Relaxed structures from a DFT study of these cases:
- a Si dangling bond (backed by three N) with added O near the interface of SiO2 on Si3N4
- a Si dangling bond (backed by three N) near the interface of SiO2 on Si3N4

They can include metastable forms and reference structures, such as a clean host or a free molecule. Learned potentials proposed many of the starting structures, and made any amorphous part.

A periodic cell (H10N81O76Si97, charge +1, net moment 2 μB), relaxed in r2SCAN:
264
Lattice="11.3 0 0 0 11.3 0 0.0291 0.0511 25.4063" pbc="T T T"
O 6.312 10.131 0.138
Si 6.882 8.613 0.238
N 1.808 6.465 0.326
Si 3.218 9.724 0.3
O 10.515 10.578 0.304
O 8.996 5.892 0.382
N 10.727 7.858 0.425
Si 9.649 2.234 0.658
O 4.994 5.929 0.8
N 4.196 8.36 0.816
O 11.087 2.944 0.935
N 1.679 9.262 0.868
Si 1.158 2.01 1.046
Si 6.117 4.798 1.07
N 3.777 11.137 1.09
N 8.306 3.07 1.242
Si 3.483 3.818 1.308
Si 5.508 10.898 1.273
Si 10.027 6.606 1.399
N 6.259 1.03 1.597
O 2.559 2.531 1.67
N 5.092 3.507 1.72
N 9.274 0.855 1.83
N 6.648 7.96 1.84
Si 1.551 6.129 1.944
Si 10.635 11.107 1.86
Si 7.773 1.574 2.035
N 11.225 5.508 1.991
N 0.672 0.881 2.216
N 2.731 4.955 2.324
N 7.12 5.263 2.422
Si 5.042 8.405 2.371
Si 1.317 9.185 2.563
Si 5.522 2.148 2.713
Si 8.044 3.865 2.741
N 5.214 10.044 2.802
Si 7.416 6.901 2.932
N 9.167 7.069 2.928
H 10.278 9.042 2.922
N 10.989 9.762 2.85
Si 3.764 11.008 2.883
N 1.501 7.536 3.059
N 7.095 2.531 3.382
Si 10.995 4.624 3.436
H 3.703 6.822 3.468
N 2.388 10.175 3.51
N 4.314 1.256 3.632
N 0.883 3.431 3.744
N 9.483 3.877 3.697
N 4.452 7.461 3.698
H 9.692 1.526 3.849
Si 0.708 1.698 3.824
Si 2.4 4.237 3.836
N 10.46 1.315 4.465
N 11.199 5.994 4.648
Si 9.71 6.741 4.562
N 6.887 7.233 4.608
N 2.453 5.664 4.719
Si 1.387 6.92 4.702
N 1.952 1.139 4.904
N 3.443 3.512 4.984
Si 3.527 1.85 5.102
Si 1.897 10.708 5.092
H 7.389 2.394 5.19
Si 5.271 7.156 5.177
N 8.564 5.516 5.29
Si 9.05 3.885 5.393
N 0.334 10.389 5.676
Si 10.285 0.297 5.771
N 8.036 2.653 5.945
N 9.29 7.784 5.877
Si 3.323 4.968 5.954
N 4.883 5.64 6.044
Si 7.832 6.835 6.003
N 1.887 7.708 6.182
N 3.088 10.149 6.234
H 10.93 4.874 6.279
N 8.921 10.681 6.279
H 5.563 10.664 6.433
N 5.102 8.258 6.544
N 10.215 4.219 6.594
N 4.178 1.533 6.685
Si 3.387 8.528 6.774
Si 9.304 9.097 6.928
Si 4.293 11.134 6.975
N 10.752 0.867 7.285
N 2.278 5.168 7.354
N 7.014 6.542 7.443
Si 0.372 10.655 7.374
Si 5.796 5.261 7.47
Si 7.449 2.474 7.552
N 6.058 3.535 7.657
Si 1.851 6.805 7.704
N 7.705 9.164 7.756
Si 7.981 10.902 7.763
N 6.79 0.866 7.929
Si 6.35 8.129 7.896
N 10.765 9.319 7.978
Si 4.66 2.548 8.095
N 1.629 0.223 8.164
N 0.549 3.187 8.258
Si 10.217 3.82 8.266
N 3.181 7.7 8.308
Si 0.516 1.507 8.406
N 8.913 2.721 8.486
Si 1.949 4.08 8.625
N 4.216 10.85 8.704
N 3.236 3.078 8.877
N 4.892 5.539 8.875
N 0.606 6.98 8.89
N 8.888 11.189 9.196
Si 5.661 0.376 9.258
Si 0.277 8.609 9.285
Si 2.608 10.993 9.446
N 10.197 4.917 9.543
Si 4.294 7.025 9.455
N 5.606 8.159 9.477
Si 9.386 1.497 9.609
H 5.297 5.018 9.649
N 5.082 1.867 9.717
H 9.34 5.427 9.825
N 1.699 9.557 9.881
N 11.082 1.311 9.97
Si 0.236 5.784 10.134
N 1.68 4.844 10.15
N 6.477 10.647 10.298
Si 3.556 2.313 10.432
N 2.406 1.004 10.683
O 8.738 6.97 10.675
Si 8.054 11.186 10.69
N 10.978 8.61 10.931
Si 5.878 9.14 10.864
N 8.418 1.595 10.994
N 3.826 6.514 11.039
Si 0.635 0.891 11.387
Si 2.893 5.038 11.357
Si 1.234 9.227 11.503
N 3.643 3.498 11.714
Si 9.778 7.513 11.676
N 11.199 6.401 11.755
N 4.455 9.203 11.903
O 7.011 8.765 11.981
N 8.707 10.771 12.243
Si 3.788 7.658 12.331
N 0.93 10.692 12.276
N 2.07 8.048 12.444
Si 9.065 1.193 12.509
N 10.772 1.622 12.599
O 2.165 5.424 12.772
O 5.592 4.758 12.922
Si 1.15 6.672 12.946
Si 7.431 9.962 13.029
N 6.081 11.093 13.04
Si 4.518 3.561 13.262
N 9.542 8.146 13.258
Si 4.604 10.269 13.322
H 10.178 8.917 13.441
O 3.242 11.14 13.521
O 5.393 2.262 13.598
O 8.032 1.653 13.695
N 4.652 7.066 13.753
Si 1.681 10.772 13.819
Si 6.003 5.968 13.919
O 7.436 6.764 13.938
Si 6.493 1.168 13.978
Si 0.103 1.925 14.142
O 1.195 3.104 14.181
O 0.789 6.918 14.511
Si 8.404 7.959 14.521
O 0.893 0.594 14.626
O 3.59 3.777 14.615
O 1.476 9.453 14.694
N 7.569 9.469 14.674
N 4.84 9.565 14.9
O 10.252 2.229 15.21
Si 4.505 7.936 15.247
O 6.155 5.16 15.329
Si 2.243 3.307 15.422
O 6.371 0.55 15.489
Si 1.503 8.043 15.47
Si 6.278 10.207 15.651
O 3.026 7.64 15.81
O 9.161 7.789 15.937
O 2.428 1.881 16.23
O 5.614 7.414 16.333
O 1.521 4.37 16.462
Si 6.324 5.985 16.71
Si 10.238 2.01 16.809
O 10.505 5.796 16.818
O 0.805 8.246 16.9
O 8.748 1.552 17.157
Si 9.313 6.81 17.214
O 0.086 0.976 17.253
O 7.829 6.131 17.295
O 6.149 9.965 17.258
Si 1.693 0.909 17.365
Si 0.206 4.676 17.413
O 1.971 10.585 17.476
O 10.579 3.373 17.575
O 5.485 5.159 17.774
Si 1.216 9.271 18.107
O 4.692 2.802 18.355
Si 7.975 1.793 18.547
O 7.286 3.261 18.591
O 9.673 7.526 18.64
Si 5.83 10.778 18.632
O 6.834 0.709 18.719
O 2.263 1.593 18.722
Si 5.809 3.917 18.739
O 11.092 9.731 18.738
O 4.373 0.17 18.761
O 0.593 5.129 18.903
Si 3.831 1.658 19.119
O 2.092 8.412 19.198
Si 9.979 8.857 19.533
O 9.058 1.496 19.704
O 8.559 9.583 19.773
O 6.028 9.844 19.949
O 5.732 4.601 20.196
O 3.841 6.563 20.205
Si 0.738 4.984 20.503
Si 2.511 7.474 20.475
O 3.934 2.128 20.661
O 1.833 3.812 20.724
O 1.323 6.447 20.945
Si 7.372 9.846 20.86
O 10.612 8.744 21.04
Si 4.835 5.609 21.085
Si 8.969 0.992 21.238
O 10.653 4.556 21.297
Si 3.133 3.247 21.503
O 7.668 11.327 21.502
O 10.242 0.067 21.61
O 2.897 8.46 21.717
O 8.953 2.411 22.03
O 3.975 4.553 21.979
O 5.798 6.527 21.984
O 7.28 8.71 22.018
Si 10.842 9.957 22.12
O 1.119 10.266 22.367
Si 10.04 3.548 22.452
O 2.663 2.446 22.804
Si 6.82 7.397 22.869
O 11.277 2.664 22.987
Si 2.193 9.207 22.951
O 8.104 6.483 23.283
O 10.127 9.447 23.481
Si 1.402 2.917 23.661
O 9.34 4.312 23.711
O 1.445 4.6 23.745
O 1.277 8.143 23.778
O 3.684 6.54 23.993
O 3.227 9.819 24.059
Si 8.335 5.355 24.434
N 6.122 7.772 24.397
Si 2.546 5.49 24.553
H 9.572 1.765 24.706
O 1.498 1.86 24.896
O 6.916 4.766 25.016
Si 4.705 7.163 25.124
Si 9.968 9.256 25.066
O 3.369 4.229 25.168
Si 1.082 7.982 25.366
O 8.455 8.876 25.367

A periodic cell (H10N81O76Si97, net moment 1 μB), relaxed in r2SCAN:
264
Lattice="11.3 0 0 0 11.3 0 0.0291 0.0511 25.4063" pbc="T T T"
O 6.304 10.145 0.131
Si 6.873 8.624 0.234
N 1.798 6.471 0.327
Si 3.214 9.733 0.297
O 10.507 10.588 0.308
O 8.997 5.9 0.363
N 10.719 7.864 0.416
Si 9.631 2.251 0.671
O 4.991 5.929 0.785
N 4.188 8.368 0.805
O 11.084 2.945 0.922
N 1.674 9.269 0.862
Si 1.154 2.014 1.044
Si 6.122 4.805 1.074
N 3.776 11.149 1.08
N 8.301 3.096 1.272
Si 3.48 3.828 1.311
Si 5.51 10.914 1.274
Si 10.011 6.617 1.401
N 6.266 1.043 1.608
O 2.558 2.537 1.658
N 5.089 3.516 1.717
N 9.263 0.867 1.815
N 6.632 7.967 1.823
Si 1.532 6.132 1.947
Si 10.622 11.124 1.871
N 11.21 5.508 1.984
Si 7.776 1.596 2.064
N 0.677 0.882 2.206
N 2.72 4.962 2.325
N 7.11 5.285 2.423
Si 5.032 8.416 2.366
Si 1.306 9.191 2.561
Si 5.52 2.16 2.719
Si 8.037 3.894 2.782
N 10.983 9.768 2.842
N 5.208 10.056 2.793
Si 7.398 6.927 2.947
N 9.154 7.101 2.9
H 10.271 9.051 2.94
Si 3.758 11.02 2.877
N 1.485 7.541 3.059
N 7.081 2.55 3.404
Si 10.985 4.616 3.434
H 3.635 6.878 3.463
N 2.385 10.181 3.501
N 4.308 1.266 3.627
N 0.882 3.425 3.729
N 9.493 3.849 3.712
N 4.411 7.484 3.683
Si 0.71 1.694 3.82
Si 2.389 4.24 3.839
H 9.713 1.825 4.057
N 10.466 1.278 4.44
Si 9.665 6.715 4.541
N 11.172 5.995 4.627
N 6.834 7.363 4.582
N 2.425 5.665 4.726
Si 1.352 6.917 4.707
N 1.959 1.139 4.898
N 3.44 3.519 4.983
Si 3.528 1.857 5.103
N 8.461 5.541 5.144
Si 1.895 10.711 5.088
H 7.401 2.454 5.231
Si 5.248 7.202 5.158
Si 9.043 3.993 5.43
N 0.33 10.399 5.662
Si 10.284 0.303 5.773
N 9.27 7.777 5.85
Si 7.793 6.835 5.931
N 8.071 2.7 5.969
Si 3.314 4.978 5.955
N 4.871 5.659 6.025
N 1.857 7.698 6.197
N 3.08 10.142 6.228
H 10.966 4.869 6.272
N 8.919 10.681 6.268
H 5.562 10.674 6.421
N 10.262 4.201 6.572
N 5.067 8.27 6.554
N 4.181 1.532 6.682
Si 3.358 8.522 6.788
Si 9.289 9.083 6.895
Si 4.287 11.128 6.968
N 10.747 0.848 7.303
N 2.272 5.154 7.364
Si 5.796 5.271 7.442
N 7.007 6.554 7.406
Si 0.364 10.63 7.368
Si 7.484 2.501 7.568
N 6.073 3.545 7.659
Si 1.832 6.785 7.717
N 7.693 9.167 7.745
Si 7.987 10.902 7.749
N 6.809 0.88 7.925
Si 6.332 8.136 7.865
N 10.758 9.285 7.949
N 1.637 0.19 8.149
Si 4.686 2.545 8.092
Si 10.289 3.815 8.197
N 0.595 3.137 8.312
N 3.16 7.682 8.317
Si 0.535 1.473 8.418
N 8.964 2.741 8.517
Si 1.966 4.056 8.64
N 4.223 10.84 8.696
N 3.276 3.082 8.885
N 4.899 5.542 8.855
N 0.598 6.959 8.935
Si 5.672 0.367 9.243
N 8.887 11.178 9.187
Si 0.23 8.62 9.309
N 10.226 5.058 9.39
Si 4.294 7.017 9.446
Si 2.603 10.957 9.442
N 5.604 8.154 9.466
Si 9.412 1.476 9.603
H 5.289 4.999 9.619
N 5.106 1.855 9.717
N 1.691 9.54 9.878
N 11.092 1.257 9.981
N 1.722 4.822 10.174
Si 0.275 5.741 10.191
H 8.928 6.19 10.274
N 6.478 10.641 10.298
Si 3.575 2.29 10.425
N 2.42 0.985 10.674
Si 8.062 11.175 10.679
O 8.698 6.93 10.87
N 10.898 8.67 10.897
Si 5.863 9.137 10.853
N 8.436 1.579 10.99
N 3.857 6.501 11.039
Si 0.652 0.856 11.386
Si 2.937 5.019 11.366
Si 1.162 9.205 11.478
N 3.674 3.47 11.72
Si 9.947 7.495 11.724
N 11.175 6.231 11.82
N 4.447 9.195 11.909
O 7.009 8.753 11.963
N 8.704 10.756 12.241
Si 3.756 7.651 12.32
N 0.942 10.672 12.287
N 2.024 8.007 12.408
Si 9.079 1.171 12.502
N 10.782 1.599 12.604
O 2.232 5.408 12.791
O 5.601 4.75 12.924
Si 1.143 6.602 12.936
Si 7.425 9.95 13.012
N 6.081 11.082 13.043
Si 4.535 3.543 13.264
N 9.579 8.141 13.265
Si 4.602 10.261 13.32
H 10.123 8.987 13.407
O 3.252 11.143 13.539
O 5.422 2.259 13.62
O 8.051 1.634 13.697
N 4.65 7.064 13.751
Si 1.691 10.748 13.814
Si 6.002 5.969 13.911
O 7.447 6.752 13.923
Si 6.512 1.152 13.979
Si 0.118 1.895 14.14
O 1.219 3.069 14.172
O 0.82 6.872 14.515
Si 8.417 7.944 14.507
O 0.895 0.56 14.64
O 3.61 3.754 14.625
O 1.515 9.421 14.686
N 7.577 9.449 14.657
N 4.846 9.556 14.902
O 10.277 2.227 15.215
Si 4.511 7.926 15.244
O 6.164 5.16 15.323
Si 2.256 3.287 15.415
O 6.395 0.531 15.491
Si 1.52 8.011 15.458
Si 6.29 10.188 15.641
O 3.043 7.622 15.831
O 9.153 7.771 15.937
O 2.437 1.865 16.234
O 5.628 7.411 16.331
O 1.523 4.349 16.453
Si 6.328 5.979 16.704
Si 10.25 2.003 16.809
O 10.503 5.778 16.815
O 0.81 8.227 16.885
O 8.755 1.552 17.149
Si 9.313 6.794 17.212
O 0.09 0.962 17.263
O 7.831 6.113 17.304
O 6.165 9.951 17.252
Si 1.697 0.892 17.362
Si 0.214 4.663 17.406
O 1.974 10.569 17.472
O 10.589 3.361 17.587
O 5.482 5.15 17.763
Si 1.218 9.251 18.092
O 4.691 2.797 18.356
Si 7.979 1.789 18.537
O 7.286 3.255 18.582
O 9.675 7.511 18.638
Si 5.838 10.77 18.619
O 4.382 0.163 18.749
O 6.84 0.704 18.707
O 2.266 1.574 18.723
Si 5.808 3.913 18.732
O 11.095 9.712 18.726
O 0.606 5.129 18.892
Si 3.834 1.648 19.116
O 2.093 8.399 19.189
Si 9.982 8.846 19.529
O 9.062 1.494 19.693
O 8.562 9.575 19.762
O 6.033 9.841 19.94
O 5.738 4.603 20.187
O 3.839 6.556 20.199
Si 0.743 4.979 20.494
Si 2.511 7.469 20.472
O 3.935 2.118 20.659
O 1.841 3.809 20.709
O 1.322 6.442 20.94
Si 7.377 9.841 20.852
O 10.61 8.74 21.037
Si 4.838 5.607 21.08
Si 8.976 0.99 21.229
O 10.656 4.549 21.279
Si 3.135 3.242 21.498
O 7.674 11.325 21.489
O 10.248 0.063 21.593
O 2.896 8.456 21.711
O 8.958 2.409 22.018
O 3.983 4.546 21.969
O 5.795 6.532 21.972
O 7.281 8.708 22.008
Si 10.844 9.955 22.118
Si 10.041 3.55 22.446
O 1.123 10.261 22.351
O 2.659 2.448 22.799
Si 6.814 7.4 22.869
Si 2.193 9.205 22.949
O 11.281 2.67 22.978
O 8.096 6.484 23.272
O 10.131 9.459 23.48
Si 1.402 2.925 23.663
O 9.333 4.322 23.69
O 1.446 4.608 23.733
O 1.276 8.144 23.774
O 3.676 6.545 23.988
O 3.223 9.828 24.051
Si 8.331 5.359 24.43
N 6.112 7.785 24.385
Si 2.538 5.499 24.559
H 9.537 1.81 24.708
O 1.498 1.866 24.89
O 6.914 4.768 25.009
Si 4.7 7.168 25.121
Si 9.962 9.268 25.07
O 3.357 4.235 25.168
O 8.444 8.884 25.341
Si 1.075 7.989 25.366

A periodic cell (H10N81O76Si97, charge -1), relaxed in r2SCAN:
264
Lattice="11.3 0 0 0 11.3 0 0.0291 0.0511 25.4063" pbc="T T T"
O 6.308 10.14 0.13
Si 6.877 8.62 0.237
N 1.799 6.462 0.335
Si 3.22 9.724 0.302
O 10.512 10.582 0.304
O 9.007 5.897 0.357
N 10.723 7.855 0.413
Si 9.634 2.249 0.675
O 5.002 5.919 0.778
N 4.194 8.36 0.806
O 11.092 2.938 0.911
N 1.679 9.261 0.863
Si 1.16 2.006 1.043
Si 6.134 4.796 1.077
N 3.782 11.142 1.078
N 8.312 3.1 1.283
Si 3.483 3.823 1.316
Si 5.515 10.91 1.276
Si 10.016 6.609 1.407
N 6.272 1.04 1.602
O 2.566 2.526 1.65
N 5.094 3.51 1.712
N 9.263 0.86 1.801
N 6.637 7.96 1.82
Si 10.624 11.121 1.871
N 11.21 5.496 1.992
Si 1.531 6.123 1.959
Si 7.781 1.597 2.065
N 0.682 0.873 2.2
N 2.721 4.952 2.327
N 7.119 5.28 2.42
Si 5.039 8.41 2.372
Si 1.31 9.183 2.567
Si 5.523 2.154 2.718
Si 8.048 3.892 2.804
N 10.985 9.761 2.834
N 5.214 10.052 2.791
N 9.159 7.108 2.889
H 10.272 9.048 2.948
Si 3.762 11.016 2.881
Si 7.404 6.921 2.952
N 1.484 7.534 3.065
N 7.08 2.546 3.399
Si 10.986 4.608 3.456
H 3.623 6.891 3.47
N 2.39 10.175 3.499
N 4.311 1.262 3.622
N 0.887 3.414 3.727
N 9.501 3.834 3.735
N 4.415 7.478 3.682
Si 0.712 1.683 3.825
Si 2.392 4.233 3.848
H 9.736 1.876 4.108
N 10.465 1.255 4.425
Si 9.666 6.714 4.535
N 11.17 5.991 4.629
N 6.833 7.374 4.573
N 2.427 5.66 4.724
Si 1.352 6.912 4.726
N 1.966 1.128 4.89
N 3.442 3.515 4.987
Si 3.529 1.853 5.107
N 8.445 5.545 5.095
Si 1.899 10.7 5.095
H 7.404 2.463 5.205
Si 5.251 7.199 5.161
Si 9.042 4.013 5.474
N 0.333 10.386 5.656
Si 10.283 0.288 5.769
N 9.275 7.769 5.844
Si 7.796 6.833 5.92
N 8.064 2.701 5.951
Si 3.31 4.981 5.968
N 4.874 5.655 6.017
N 1.864 7.692 6.204
N 3.086 10.132 6.224
N 8.919 10.663 6.261
H 10.815 5.029 6.424
H 5.56 10.666 6.401
N 5.078 8.27 6.547
N 4.183 1.523 6.676
N 10.164 4.297 6.677
Si 3.366 8.511 6.792
Si 9.301 9.07 6.903
Si 4.293 11.12 6.963
N 10.743 0.832 7.289
N 2.286 5.16 7.371
Si 5.802 5.258 7.435
N 7.011 6.543 7.389
Si 0.364 10.626 7.371
Si 7.485 2.478 7.553
N 6.069 3.531 7.639
Si 1.829 6.785 7.749
N 7.703 9.153 7.745
Si 7.99 10.891 7.747
N 6.798 0.856 7.91
Si 6.343 8.124 7.861
N 10.764 9.277 7.949
N 1.633 0.199 8.14
Si 4.681 2.544 8.086
N 0.581 3.141 8.262
Si 10.234 3.861 8.32
N 3.182 7.679 8.313
Si 0.522 1.49 8.395
N 8.934 2.691 8.485
Si 1.942 4.046 8.632
N 4.223 10.835 8.69
N 3.269 3.079 8.871
N 4.917 5.536 8.854
N 0.612 6.957 8.947
Si 5.672 0.362 9.235
N 8.886 11.168 9.186
Si 0.241 8.589 9.307
Si 4.304 7.01 9.44
Si 2.597 10.96 9.432
N 5.619 8.146 9.462
Si 9.398 1.481 9.594
N 10.183 4.907 9.585
H 5.312 4.995 9.617
N 5.104 1.851 9.708
N 1.701 9.545 9.875
N 11.083 1.256 9.965
N 1.72 4.813 10.165
Si 0.207 5.678 10.177
H 9.021 6.077 10.328
N 6.477 10.639 10.3
Si 3.569 2.294 10.41
N 2.419 0.987 10.669
Si 8.066 11.169 10.674
Si 5.876 9.13 10.845
O 8.739 6.879 10.858
N 10.903 8.676 10.896
N 8.427 1.572 10.988
N 3.864 6.501 11.033
Si 2.925 5.022 11.345
Si 0.65 0.859 11.362
Si 1.164 9.207 11.468
N 3.679 3.473 11.709
Si 9.966 7.476 11.716
N 11.2 6.243 11.835
N 4.465 9.188 11.906
O 7.022 8.746 11.958
N 8.712 10.755 12.239
Si 3.759 7.649 12.311
N 0.941 10.678 12.28
N 2.041 8.027 12.42
Si 9.081 1.173 12.491
N 10.782 1.599 12.595
O 2.259 5.422 12.79
O 5.616 4.747 12.922
Si 1.155 6.609 12.924
Si 7.438 9.945 13.003
N 6.09 11.077 13.043
Si 4.54 3.544 13.242
N 9.583 8.145 13.257
Si 4.61 10.255 13.308
H 10.118 8.999 13.383
O 3.26 11.135 13.534
O 5.423 2.257 13.611
O 8.056 1.634 13.696
N 4.662 7.062 13.749
Si 1.694 10.751 13.798
Si 6.011 5.968 13.905
O 7.456 6.749 13.936
Si 6.518 1.153 13.967
Si 0.123 1.898 14.122
O 1.218 3.079 14.169
O 0.84 6.875 14.516
Si 8.431 7.948 14.497
O 0.913 0.573 14.631
O 3.62 3.753 14.616
O 1.511 9.439 14.699
N 7.587 9.451 14.654
N 4.854 9.557 14.899
O 10.286 2.225 15.208
Si 4.522 7.928 15.236
O 6.168 5.159 15.322
Si 2.265 3.29 15.399
Si 1.532 8.018 15.447
O 6.4 0.537 15.486
Si 6.299 10.192 15.625
O 3.054 7.636 15.832
O 9.162 7.779 15.936
O 2.448 1.871 16.23
O 5.633 7.413 16.335
O 1.536 4.35 16.45
Si 6.337 5.983 16.697
Si 10.263 2.003 16.798
O 10.511 5.777 16.811
O 0.823 8.225 16.884
O 8.769 1.55 17.148
Si 9.322 6.797 17.202
O 6.18 9.957 17.243
Si 1.71 0.895 17.349
O 0.101 0.963 17.261
O 7.841 6.114 17.3
Si 0.225 4.663 17.395
O 1.986 10.571 17.473
O 10.6 3.36 17.58
O 5.499 5.153 17.766
Si 1.229 9.25 18.084
O 4.708 2.798 18.356
Si 7.995 1.787 18.535
O 7.303 3.254 18.588
O 9.685 7.508 18.635
Si 5.853 10.77 18.608
O 4.397 0.165 18.746
O 6.853 0.705 18.71
O 2.28 1.575 18.715
Si 5.825 3.915 18.73
O 11.107 9.71 18.725
O 0.614 5.126 18.884
Si 3.846 1.649 19.109
O 2.103 8.401 19.19
Si 9.994 8.841 19.524
O 9.077 1.488 19.692
O 8.574 9.573 19.76
O 6.045 9.841 19.931
O 5.75 4.602 20.188
O 3.846 6.553 20.195
Si 0.75 4.976 20.485
Si 2.518 7.467 20.469
O 3.941 2.116 20.655
O 1.848 3.807 20.703
Si 7.386 9.837 20.846
O 1.329 6.439 20.933
O 10.619 8.733 21.034
Si 4.845 5.605 21.076
Si 8.988 0.984 21.227
O 10.663 4.545 21.271
Si 3.14 3.24 21.494
O 7.684 11.32 21.486
O 10.258 0.055 21.594
O 2.903 8.448 21.713
O 8.969 2.404 22.014
O 3.99 4.543 21.963
O 5.799 6.533 21.969
O 7.286 8.704 22.002
Si 10.852 9.945 22.12
Si 10.051 3.547 22.442
O 1.131 10.25 22.352
O 2.665 2.447 22.794
Si 6.819 7.398 22.87
O 11.291 2.669 22.971
Si 2.2 9.194 22.955
O 8.099 6.479 23.268
O 10.138 9.449 23.478
Si 1.41 2.923 23.665
O 9.34 4.323 23.678
O 1.453 4.606 23.731
O 1.282 8.133 23.778
O 3.678 6.54 23.992
O 3.229 9.819 24.053
Si 8.338 5.355 24.429
N 6.114 7.782 24.383
Si 2.541 5.495 24.568
H 9.531 1.822 24.707
O 1.505 1.86 24.886
O 6.923 4.759 25.005
Si 4.706 7.162 25.125
Si 9.968 9.26 25.073
O 3.359 4.229 25.17
O 8.446 8.88 25.33
Si 1.08 7.981 25.373
